Relaxed structures from a DFT study of the etch step (*O)3Si(OH) + HCl(g) → (*O)3SiCl + H2O(g) (HCl replacing OH) on amorphous SiO2 with 4.1 OH per nm²

They can include metastable forms and reference structures, such as a clean host or a free molecule. Learned potentials proposed many of the starting structures, and made any amorphous part.

A slab (ClH13O60Si29), relaxed in r2SCAN+rVV10 with the first 34 atoms held:
103
Lattice="12.0481 0 0 -0.1842 12.0409 0 0 0 25" pbc="T T F"
H 6.495 8.504 6
H 1.397 2.37 6.221
H 5.891 4.253 6.189
H 11.44 11.547 6.235
O 0.269 11.591 6.618
O 0.771 2.226 6.933
O 8.161 3.645 7.092
H 10.633 4.226 7.212
Si 6.606 3.958 7.436
Si 6.571 8.685 7.449
Si 0.771 0.764 7.654
O 7.192 10.182 7.744
H 2.94 4.14 7.884
Si 9.444 3.98 8.027
O 5.941 2.668 8.148
O 7.549 7.546 8.092
O 5.076 8.57 8.086
O 2.237 0.405 8.21
O 6.488 5.182 8.481
O 9.145 0.083 8.704
O 11.695 0.874 8.784
O 9.067 5.368 8.81
O 3.884 10.753 8.875
O 9.703 2.679 8.951
Si 7.654 6.183 8.968
Si 7.948 10.878 9.001
Si 3.326 0.06 9.347
Si 10.2 1.178 9.301
Si 4.285 9.267 9.312
O 8.806 9.659 9.647
O 2.968 8.441 9.835
O 6.863 11.426 10.101
O 5.329 9.28 10.562
O 2.308 11.819 10.685
Si 3.012 4.293 9.332
O 2.993 5.888 9.477
O 4.47 1.167 9.661
Si 5.365 2.517 9.668
O 4.387 3.753 9.985
O 1.811 3.573 10.151
O 7.326 6.397 10.546
Si 2.838 7.025 10.581
O 6.533 2.632 10.803
O 10.365 1.095 10.9
Si 9.197 9.471 11.215
O 1.397 6.807 11.297
O 10.691 9.97 11.494
O 11.738 3.283 11.554
O 4.123 7.037 11.586
O 9.061 3.192 11.748
Si 1.306 3.31 11.671
O 8.996 7.954 11.711
Si 7.117 11.499 11.705
Si 10.465 2.363 11.91
Si 4.955 8.407 11.912
O 7.988 0.87 12.006
Si 7.632 2.441 11.983
Si 7.649 7.085 11.964
Si 2.009 0.281 12.141
O 8.177 10.359 12.099
O 1.948 1.913 12.222
O 0.335 11.772 12.365
O 6.403 8 12.479
O 1.708 4.583 12.624
O 5.877 11.372 12.74
Si 1.185 6.122 12.76
Si 11.439 10.553 12.804
O 3.985 9.274 12.861
O 7.92 6.095 13.223
O 2.764 11.628 13.268
O 10.719 1.827 13.403
O 11.722 6.133 13.377
O 0.255 9.302 13.356
O 7.18 2.768 13.503
O 1.978 7.168 13.732
O 10.367 11.192 13.857
Si 3.378 10.292 13.964
Si 1.192 8.454 14.378
Si 5.949 11.349 14.392
Si 10.34 0.665 14.464
Si 8.2 6.658 14.729
O 9.708 7.265 14.717
H 8.046 10.629 14.679
O 8.763 0.871 14.77
Si 7.457 1.856 14.845
Si 11.184 6.641 14.842
O 2.302 9.501 14.892
O 7.145 10.357 14.891
O 4.578 10.723 14.94
O 6.239 0.8 14.971
H 7.102 8.636 15.125
O 7.134 7.68 15.33
O 0.161 7.763 15.431
O 11.249 0.77 15.781
O 8.189 5.395 15.8
H 11.822 1.539 15.91
Cl 1.238 3.252 15.89
H 7.718 3.747 15.919
H 0.286 4.161 15.935
O 11.129 5.364 15.866
O 7.526 2.816 16.121
H 10.24 5.079 16.121
H 7.737 5.657 16.611

A slab (ClH13O60Si29), relaxed in r2SCAN+rVV10 with the first 34 atoms held:
103
Lattice="12.0481 0 0 -0.1842 12.0409 0 0 0 25" pbc="T T F"
H 6.495 8.504 6
H 1.397 2.37 6.221
H 5.891 4.253 6.189
H 11.44 11.547 6.235
O 0.269 11.591 6.618
O 0.771 2.226 6.933
O 8.161 3.645 7.092
H 10.633 4.226 7.212
Si 6.606 3.958 7.436
Si 6.571 8.685 7.449
Si 0.771 0.764 7.654
O 7.192 10.182 7.744
H 2.94 4.14 7.884
Si 9.444 3.98 8.027
O 5.941 2.668 8.148
O 7.549 7.546 8.092
O 5.076 8.57 8.086
O 2.237 0.405 8.21
O 6.488 5.182 8.481
O 9.145 0.083 8.704
O 11.695 0.874 8.784
O 9.067 5.368 8.81
O 3.884 10.753 8.875
O 9.703 2.679 8.951
Si 7.654 6.183 8.968
Si 7.948 10.878 9.001
Si 3.326 0.06 9.347
Si 10.2 1.178 9.301
Si 4.285 9.267 9.312
O 8.806 9.659 9.647
O 2.968 8.441 9.835
O 6.863 11.426 10.101
O 5.329 9.28 10.562
O 2.308 11.819 10.685
Si 3.009 4.293 9.331
O 2.994 5.888 9.473
O 4.471 1.166 9.661
Si 5.364 2.518 9.668
O 4.384 3.752 9.985
O 1.807 3.575 10.15
O 7.327 6.398 10.545
Si 2.839 7.024 10.579
O 6.532 2.637 10.802
O 10.366 1.096 10.9
Si 9.196 9.472 11.216
O 1.397 6.807 11.292
O 10.691 9.971 11.495
O 11.738 3.283 11.561
O 4.124 7.036 11.584
Si 1.306 3.31 11.671
O 8.995 7.956 11.713
Si 7.116 11.499 11.705
O 9.06 3.193 11.752
Si 10.463 2.363 11.913
Si 4.954 8.407 11.911
O 7.987 0.872 11.998
Si 7.63 2.442 11.982
Si 7.649 7.085 11.965
Si 2.008 0.281 12.14
O 8.177 10.36 12.1
O 1.949 1.912 12.22
O 0.336 11.772 12.364
O 6.402 8 12.48
O 1.71 4.582 12.624
O 5.878 11.375 12.744
Si 1.186 6.12 12.755
Si 11.441 10.55 12.803
O 3.984 9.274 12.859
O 7.919 6.094 13.222
O 2.76 11.627 13.27
O 10.714 1.824 13.406
O 11.721 6.134 13.367
O 0.257 9.297 13.351
O 7.179 2.763 13.504
O 1.979 7.163 13.729
O 10.38 11.189 13.864
Si 3.374 10.29 13.963
Si 1.191 8.448 14.375
Si 5.942 11.35 14.397
Si 10.331 0.661 14.464
O 8.746 0.84 14.749
Si 8.197 6.651 14.731
O 9.709 7.246 14.726
H 8.036 10.655 14.733
Si 7.456 1.846 14.842
Si 11.187 6.627 14.837
O 2.299 9.495 14.89
O 7.135 10.357 14.902
O 4.571 10.722 14.941
O 6.228 0.802 14.978
H 7.106 8.637 15.12
O 7.137 7.682 15.328
O 0.16 7.754 15.427
O 11.2 0.797 15.805
Cl 1.268 3.206 15.822
O 11.151 5.337 15.845
O 8.17 5.389 15.801
H 11.836 1.522 15.892
H 7.743 3.735 15.917
H 0.313 4.112 15.871
O 7.56 2.801 16.119
H 10.273 5.059 16.137
H 7.698 5.647 16.601

A slab (ClH13O60Si29), relaxed in r2SCAN+rVV10 with the first 34 atoms held:
103
Lattice="12.0481 0 0 -0.1842 12.0409 0 0 0 25" pbc="T T F"
H 6.495 8.504 6
H 1.397 2.37 6.221
H 5.891 4.253 6.189
H 11.44 11.547 6.235
O 0.269 11.591 6.618
O 0.771 2.226 6.933
O 8.161 3.645 7.092
H 10.633 4.226 7.212
Si 6.606 3.958 7.436
Si 6.571 8.685 7.449
Si 0.771 0.764 7.654
O 7.192 10.182 7.744
H 2.94 4.14 7.884
Si 9.444 3.98 8.027
O 5.941 2.668 8.148
O 7.549 7.546 8.092
O 5.076 8.57 8.086
O 2.237 0.405 8.21
O 6.488 5.182 8.481
O 9.145 0.083 8.704
O 11.695 0.874 8.784
O 9.067 5.368 8.81
O 3.884 10.753 8.875
O 9.703 2.679 8.951
Si 7.654 6.183 8.968
Si 7.948 10.878 9.001
Si 3.326 0.06 9.347
Si 10.2 1.178 9.301
Si 4.285 9.267 9.312
O 8.806 9.659 9.647
O 2.968 8.441 9.835
O 6.863 11.426 10.101
O 5.329 9.28 10.562
O 2.308 11.819 10.685
Si 3.015 4.298 9.328
O 3.013 5.894 9.454
O 4.47 1.166 9.66
Si 5.363 2.517 9.668
O 4.383 3.749 9.986
O 1.807 3.598 10.154
O 7.334 6.41 10.543
Si 2.85 7.02 10.57
O 6.528 2.631 10.804
O 10.353 1.095 10.902
Si 9.194 9.476 11.218
O 1.406 6.783 11.274
O 11.732 3.278 11.548
O 10.679 10.003 11.504
O 4.132 7.027 11.576
Si 1.301 3.312 11.668
O 9 7.964 11.723
Si 7.107 11.497 11.703
O 9.045 3.19 11.757
Si 10.451 2.369 11.905
Si 4.958 8.401 11.909
O 7.967 0.87 12.023
Si 7.613 2.443 11.997
Si 7.657 7.082 11.974
Si 2.013 0.285 12.141
O 8.178 10.368 12.104
O 1.954 1.919 12.215
O 0.332 11.796 12.368
O 6.405 7.997 12.483
O 1.685 4.573 12.648
Si 1.172 6.121 12.741
O 5.86 11.338 12.721
O 3.965 9.258 12.845
Si 11.433 10.581 12.809
O 7.937 6.07 13.203
O 11.697 6.143 13.328
O 2.762 11.621 13.268
O 10.709 1.85 13.407
O 0.242 9.325 13.353
O 7.149 2.772 13.511
O 1.95 7.173 13.715
O 10.383 11.231 13.889
Si 3.371 10.276 13.956
Si 1.172 8.46 14.369
Si 5.942 11.307 14.373
Si 10.297 0.707 14.467
H 8.037 10.546 14.55
Si 8.207 6.541 14.749
O 8.728 0.898 14.781
Si 11.223 6.594 14.836
O 9.722 7.149 14.799
O 6.202 0.763 14.935
Si 7.39 1.853 14.857
O 2.286 9.499 14.885
O 7.151 10.327 14.861
O 4.578 10.678 14.932
H 7.132 8.536 15.11
O 7.155 7.59 15.332
O 0.136 7.78 15.418
H 11.258 4.433 15.508
O 8.17 5.213 15.69
O 11.228 1 15.756
O 11.396 5.321 15.852
H 7.543 3.714 15.992
O 7.38 2.765 16.16
H 11.094 0.508 16.568
H 8.457 5.382 16.607
H 10.616 5.422 17.454
Cl 9.748 5.537 18.428

A slab (ClH11O59Si29), relaxed in r2SCAN+rVV10 with the first 34 atoms held:
100
Lattice="12.0481 0 0 -0.1842 12.0409 0 0 0 25" pbc="T T F"
H 6.495 8.504 6
H 1.397 2.37 6.221
H 5.891 4.253 6.189
H 11.44 11.547 6.235
O 0.269 11.591 6.618
O 0.771 2.226 6.933
O 8.161 3.645 7.092
H 10.633 4.226 7.212
Si 6.606 3.958 7.436
Si 6.571 8.685 7.449
Si 0.771 0.764 7.654
O 7.192 10.182 7.744
H 2.94 4.14 7.884
Si 9.444 3.98 8.027
O 5.941 2.668 8.148
O 7.549 7.546 8.092
O 5.076 8.57 8.086
O 2.237 0.405 8.21
O 6.488 5.182 8.481
O 9.145 0.083 8.704
O 11.695 0.874 8.784
O 9.067 5.368 8.81
O 3.884 10.753 8.875
O 9.703 2.679 8.951
Si 7.654 6.183 8.968
Si 7.948 10.878 9.001
Si 3.326 0.06 9.347
Si 10.2 1.178 9.301
Si 4.285 9.267 9.312
O 8.806 9.659 9.647
O 2.968 8.441 9.835
O 6.863 11.426 10.101
O 5.329 9.28 10.562
O 2.308 11.819 10.685
Si 3.01 4.294 9.329
O 3.003 5.89 9.464
O 4.471 1.167 9.662
Si 5.364 2.519 9.669
O 4.381 3.751 9.985
O 1.805 3.584 10.152
O 7.336 6.411 10.544
Si 2.846 7.022 10.574
O 6.525 2.646 10.809
O 10.357 1.092 10.9
Si 9.192 9.479 11.218
O 1.404 6.79 11.285
O 10.686 9.984 11.488
O 11.736 3.268 11.56
O 4.128 7.033 11.581
O 9.057 3.194 11.75
Si 1.303 3.303 11.669
O 9.001 7.967 11.732
Si 7.109 11.503 11.707
Si 10.454 2.358 11.911
Si 4.957 8.405 11.911
O 7.972 0.879 12.001
Si 7.624 2.45 11.989
Si 7.655 7.088 11.972
Si 2.008 0.28 12.138
O 8.178 10.372 12.102
O 1.957 1.912 12.221
O 0.329 11.785 12.342
O 6.404 8.001 12.479
O 1.698 4.566 12.639
Si 1.175 6.107 12.743
O 5.866 11.372 12.738
Si 11.456 10.552 12.788
O 3.979 9.264 12.86
O 7.926 6.083 13.209
O 11.695 6.132 13.324
O 0.279 9.297 13.313
O 2.744 11.612 13.271
O 10.697 1.814 13.405
O 7.187 2.772 13.516
O 1.956 7.14 13.735
O 10.424 11.179 13.885
Si 3.361 10.276 13.964
Si 1.171 8.437 14.362
Si 5.924 11.36 14.392
Si 10.321 0.645 14.455
O 8.735 0.806 14.73
Si 7.462 1.841 14.846
Si 8.133 6.554 14.762
H 8.015 10.764 14.824
Si 11.246 6.512 14.855
O 9.707 6.917 14.913
O 2.288 9.473 14.889
O 7.13 10.389 14.906
O 4.556 10.724 14.937
O 6.215 0.816 14.964
H 7.209 8.682 15.044
O 7.198 7.736 15.282
O 0.105 7.762 15.393
O 11.213 0.77 15.793
O 7.744 5.322 15.767
H 7.735 3.707 15.995
Cl 11.579 4.887 16.036
O 7.641 2.744 16.145
H 11.173 1.587 16.294
H 7.151 5.621 16.463

A slab (ClH11O59Si29), relaxed in r2SCAN+rVV10 with the first 34 atoms held:
100
Lattice="12.0481 0 0 -0.1842 12.0409 0 0 0 25" pbc="T T F"
H 6.495 8.504 6
H 1.397 2.37 6.221
H 5.891 4.253 6.189
H 11.44 11.547 6.235
O 0.269 11.591 6.618
O 0.771 2.226 6.933
O 8.161 3.645 7.092
H 10.633 4.226 7.212
Si 6.606 3.958 7.436
Si 6.571 8.685 7.449
Si 0.771 0.764 7.654
O 7.192 10.182 7.744
H 2.94 4.14 7.884
Si 9.444 3.98 8.027
O 5.941 2.668 8.148
O 7.549 7.546 8.092
O 5.076 8.57 8.086
O 2.237 0.405 8.21
O 6.488 5.182 8.481
O 9.145 0.083 8.704
O 11.695 0.874 8.784
O 9.067 5.368 8.81
O 3.884 10.753 8.875
O 9.703 2.679 8.951
Si 7.654 6.183 8.968
Si 7.948 10.878 9.001
Si 3.326 0.06 9.347
Si 10.2 1.178 9.301
Si 4.285 9.267 9.312
O 8.806 9.659 9.647
O 2.968 8.441 9.835
O 6.863 11.426 10.101
O 5.329 9.28 10.562
O 2.308 11.819 10.685
Si 3.01 4.295 9.33
O 3.003 5.891 9.459
O 4.471 1.166 9.66
Si 5.364 2.517 9.67
O 4.381 3.749 9.986
O 1.803 3.593 10.158
O 7.329 6.418 10.54
Si 2.85 7.02 10.572
O 6.524 2.631 10.813
O 10.345 1.089 10.902
Si 9.201 9.476 11.214
O 1.409 6.79 11.286
O 10.692 9.99 11.49
O 11.728 3.265 11.558
O 4.136 7.026 11.574
Si 1.296 3.306 11.673
O 9.003 7.965 11.724
Si 7.108 11.489 11.704
O 9.043 3.181 11.766
Si 10.447 2.355 11.917
Si 4.957 8.402 11.909
O 7.95 0.866 12.043
Si 7.608 2.441 12.01
Si 7.654 7.09 11.968
Si 2.015 0.282 12.143
O 8.191 10.371 12.099
O 1.955 1.915 12.219
O 0.338 11.786 12.367
O 6.405 8.003 12.486
O 1.684 4.57 12.649
Si 1.18 6.118 12.748
O 5.863 11.304 12.72
O 3.955 9.253 12.842
Si 11.439 10.568 12.8
O 7.935 6.069 13.188
O 11.703 6.151 13.339
O 0.251 9.309 13.339
O 2.769 11.623 13.268
O 10.703 1.816 13.409
O 7.151 2.776 13.527
O 1.96 7.163 13.729
O 10.38 11.205 13.873
Si 3.373 10.276 13.955
Si 1.181 8.46 14.364
Si 5.952 11.284 14.371
Si 10.307 0.668 14.475
H 8.051 10.549 14.649
Si 8.198 6.503 14.742
O 8.748 0.918 14.814
Si 11.229 6.601 14.838
O 9.716 7.106 14.829
O 6.219 0.743 14.918
Si 7.395 1.846 14.865
O 2.288 9.5 14.885
O 7.148 10.297 14.872
O 4.583 10.665 14.931
H 7.097 8.478 15.093
O 7.137 7.536 15.332
O 0.139 7.783 15.417
O 8.169 5.161 15.666
O 11.246 0.744 15.786
H 7.43 3.698 16.042
Cl 11.411 4.979 16.08
O 7.348 2.738 16.186
H 8.925 5.073 16.256
H 11.168 1.499 16.37

A slab (ClH11O59Si29), relaxed in r2SCAN+rVV10 with the first 34 atoms held:
100
Lattice="12.0481 0 0 -0.1842 12.0409 0 0 0 25" pbc="T T F"
H 6.495 8.504 6
H 1.397 2.37 6.221
H 5.891 4.253 6.189
H 11.44 11.547 6.236
O 0.269 11.59 6.618
O 0.771 2.226 6.933
O 8.161 3.645 7.092
H 10.634 4.226 7.212
Si 6.606 3.958 7.436
Si 6.571 8.685 7.449
Si 0.771 0.764 7.654
O 7.192 10.182 7.744
H 2.94 4.14 7.884
Si 9.444 3.98 8.027
O 5.941 2.668 8.148
O 7.549 7.546 8.092
O 5.076 8.57 8.086
O 2.237 0.405 8.21
O 6.488 5.182 8.481
O 9.145 0.083 8.704
O 11.695 0.874 8.784
O 9.067 5.368 8.81
O 3.884 10.753 8.875
O 9.703 2.679 8.951
Si 7.654 6.183 8.968
Si 7.948 10.878 9
Si 3.326 0.06 9.346
Si 10.2 1.178 9.301
Si 4.285 9.267 9.312
O 8.806 9.659 9.647
O 2.968 8.441 9.835
O 6.863 11.426 10.101
O 5.329 9.28 10.562
O 2.308 11.819 10.685
Si 3.013 4.293 9.33
O 3.01 5.89 9.455
O 4.471 1.164 9.66
Si 5.366 2.516 9.671
O 4.383 3.748 9.987
O 1.805 3.594 10.157
O 7.329 6.42 10.539
Si 2.853 7.018 10.568
O 6.526 2.627 10.815
O 10.346 1.092 10.902
Si 9.199 9.476 11.214
O 1.41 6.788 11.275
O 10.686 9.998 11.494
O 11.728 3.27 11.552
O 4.138 7.023 11.571
Si 1.295 3.307 11.671
O 9.003 7.965 11.724
Si 7.105 11.489 11.703
O 9.041 3.179 11.776
Si 10.449 2.358 11.917
Si 4.958 8.399 11.908
O 7.955 0.862 12.042
Si 7.607 2.436 12.015
Si 7.656 7.087 11.968
Si 2.014 0.282 12.143
O 8.184 10.366 12.102
O 1.953 1.915 12.217
O 0.336 11.786 12.374
O 6.406 7.999 12.488
O 1.683 4.572 12.645
Si 1.178 6.12 12.738
O 5.859 11.306 12.716
O 3.955 9.248 12.842
Si 11.429 10.575 12.807
O 7.941 6.061 13.181
O 11.699 6.162 13.321
O 2.769 11.62 13.268
O 10.716 1.82 13.406
O 0.234 9.313 13.352
O 7.142 2.761 13.532
O 1.956 7.166 13.72
O 10.368 11.213 13.88
Si 3.37 10.271 13.953
Si 1.174 8.457 14.361
Si 5.951 11.269 14.368
Si 10.305 0.691 14.476
H 8.028 10.45 14.495
Si 8.204 6.468 14.744
O 8.743 0.914 14.813
Si 11.227 6.59 14.829
O 9.713 7.095 14.824
O 7.148 10.27 14.847
O 6.219 0.722 14.929
Si 7.386 1.836 14.874
O 2.281 9.498 14.883
O 4.581 10.655 14.932
H 7.063 8.414 15.097
O 7.125 7.478 15.346
O 0.137 7.772 15.416
O 8.193 5.126 15.664
O 11.257 0.936 15.757
H 9.049 4.894 16.046
Cl 11.411 4.943 16.03
H 7.416 3.683 16.075
O 7.318 2.721 16.198
H 11.131 0.415 16.551

A slab (ClH11O59Si29), relaxed in r2SCAN+rVV10 with the first 34 atoms held:
100
Lattice="12.0481 0 0 -0.1842 12.0409 0 0 0 25" pbc="T T F"
H 6.495 8.504 6
H 1.397 2.37 6.221
H 5.891 4.253 6.189
H 11.44 11.547 6.235
O 0.269 11.591 6.618
O 0.771 2.226 6.933
O 8.161 3.645 7.092
H 10.633 4.226 7.212
Si 6.606 3.958 7.436
Si 6.571 8.685 7.449
Si 0.771 0.764 7.654
O 7.192 10.182 7.744
H 2.94 4.14 7.884
Si 9.444 3.98 8.027
O 5.941 2.668 8.148
O 7.549 7.546 8.092
O 5.076 8.57 8.086
O 2.237 0.405 8.21
O 6.488 5.182 8.481
O 9.145 0.083 8.704
O 11.695 0.874 8.784
O 9.067 5.368 8.81
O 3.884 10.753 8.875
O 9.703 2.679 8.951
Si 7.654 6.183 8.968
Si 7.948 10.878 9.001
Si 3.326 0.06 9.347
Si 10.2 1.178 9.301
Si 4.285 9.267 9.312
O 8.806 9.659 9.647
O 2.968 8.441 9.835
O 6.863 11.426 10.101
O 5.329 9.28 10.562
O 2.308 11.819 10.685
Si 3.013 4.294 9.329
O 3.006 5.89 9.461
O 4.471 1.166 9.662
Si 5.365 2.518 9.67
O 4.385 3.751 9.985
O 1.81 3.584 10.153
O 7.336 6.41 10.544
Si 2.847 7.02 10.572
O 6.527 2.639 10.812
O 10.354 1.09 10.9
Si 9.19 9.477 11.218
O 1.403 6.79 11.278
O 11.736 3.269 11.549
O 10.681 9.988 11.494
O 4.128 7.03 11.579
Si 1.303 3.304 11.669
O 8.999 7.965 11.731
Si 7.106 11.501 11.705
O 9.056 3.19 11.752
Si 10.457 2.36 11.908
Si 4.956 8.403 11.909
O 7.971 0.873 12.012
Si 7.624 2.446 11.995
Si 7.654 7.086 11.973
Si 2.007 0.28 12.139
O 8.173 10.368 12.103
O 1.956 1.912 12.22
O 0.327 11.787 12.349
O 6.403 8 12.48
O 1.692 4.569 12.638
Si 1.169 6.111 12.737
O 5.857 11.366 12.729
Si 11.446 10.56 12.795
O 3.974 9.26 12.858
O 7.923 6.081 13.211
O 11.69 6.149 13.313
O 0.266 9.307 13.328
O 2.743 11.609 13.271
O 10.71 1.819 13.4
O 7.19 2.77 13.521
O 1.954 7.147 13.727
O 10.408 11.193 13.889
Si 3.36 10.271 13.962
Si 1.167 8.437 14.362
Si 5.923 11.35 14.382
Si 10.322 0.672 14.458
O 8.738 0.819 14.75
H 8.024 10.718 14.713
Si 11.239 6.515 14.85
Si 8.139 6.555 14.762
Si 7.451 1.841 14.855
O 9.706 6.956 14.892
O 2.284 9.474 14.89
O 7.136 10.379 14.883
O 4.559 10.711 14.935
O 6.213 0.802 14.956
H 7.189 8.665 15.04
O 7.184 7.721 15.287
O 0.108 7.757 15.397
O 11.24 0.951 15.756
O 7.788 5.319 15.774
H 7.739 3.693 16.014
Cl 11.533 4.875 16.003
O 7.571 2.739 16.163
H 7.201 5.61 16.479
H 11.112 0.437 16.554
